Relaxed crystal structures

EuIr6B4 (P6/mmm), relaxed in r2SCAN:
{"group": "P6/mmm", "cell": {"a": 5.645, "c": 5.665}, "sites": [["Eu", "1a", 0, 0, 0], ["Ir", "6i", 0.5, 0, 0.2527], ["B", "2c", "1/3", "2/3", 0], ["B", "2d", "1/3", "2/3", 0.5]]}

Mo2IrB2 (Pnnm), no spin, relaxed in r2SCAN:
{"group": "Pnnm", "cell": {"a": 9.398, "b": 7.353, "c": 3.239}, "sites": [["Mo", "4g", 0.3619, 0.9283, 0], ["Mo", "4g", 0.3685, 0.3108, 0], ["Ir", "4g", 0.1107, 0.1214, 0], ["B", "4g", 0.0402, 0.6171, 0], ["B", "4g", 0.2381, 0.624, 0]]}

W2IrB6 (Cmcm), relaxed in r2SCAN:
{"group": "Cmcm", "cell": {"a": 8.821, "b": 5.058, "c": 7.549}, "sites": [["Ir", "4c", 0, 0.3379, 0.25], ["W", "8g", 0.3348, 0.3306, 0.25], ["B", "8f", 0, 0.3272, 0.5462], ["B", "16h", 0.3305, 0.3353, 0.545]]}

IrB (P-6m2), relaxed in r2SCAN:
{"group": "P-6m2", "cell": {"a": 3.034, "c": 2.699}, "sites": [["Ir", "1a", 0, 0, 0], ["B", "1d", "1/3", "2/3", 0.5]]}

WIr2B3 (P-6m2), no spin, relaxed in r2SCAN:
{"group": "P-6m2", "cell": {"a": 2.964, "c": 8.563}, "sites": [["W", "1a", 0, 0, 0], ["Ir", "2g", 0, 0, 0.3388], ["B", "2h", "1/3", "2/3", 0.1785], ["B", "1d", "1/3", "2/3", 0.5]]}

W2Ir6B (P-3m1), relaxed in r2SCAN:
{"group": "P-3m1", "cell": {"a": 5.682, "c": 4.472}, "sites": [["W", "2d", "1/3", "2/3", 0.2446], ["Ir", "6i", 0.8213, 0.1787, 0.2557], ["B", "1a", 0, 0, 0]]}

W3IrB3 (Cmcm), relaxed in r2SCAN:
{"group": "Cmcm", "cell": {"a": 3.207, "b": 8.656, "c": 11.15}, "sites": [["Ir", "4a", 0, 0, 0], ["W", "8f", 0, 0.7156, 0.1154], ["W", "4c", 0, 1.0004, 0.25], ["B", "8f", 0, 0.4082, 0.112], ["B", "4c", 0, 0.2926, 0.25]]}

W4IrB4 (C2/m), relaxed in r2SCAN:
{"group": "C2/m", "cell": {"a": 8.574, "b": 3.213, "c": 7.532, "beta": 108.91}, "sites": [["Ir", "2a", 0, 0, 0], ["W", "4i", 0.7681, 0, 0.1827], ["W", "4i", 0.1139, 0, 0.3921], ["B", "4i", 0.4597, 0, 0.1754], ["B", "4i", 0.4066, 0, 0.391]]}

Ir10B (P3m1), relaxed in r2SCAN:
{"group": "P3m1", "cell": {"a": 2.734, "c": 23.037}, "sites": [["B", "1b", "1/3", "2/3", 0], ["Ir", "1a", 0, 0, 0.0637], ["Ir", "1b", "1/3", "2/3", 0.1646], ["Ir", "1c", "2/3", "1/3", 0.2592], ["Ir", "1a", 0, 0, 0.3553], ["Ir", "1b", "1/3", "2/3", 0.4514], ["Ir", "1c", "2/3", "1/3", 0.5474], ["Ir", "1a", 0, 0, 0.6435], ["Ir", "1b", "1/3", "2/3", 0.7396], ["Ir", "1c", "2/3", "1/3", 0.8341], ["Ir", "1a", 0, 0, 0.9355]]}
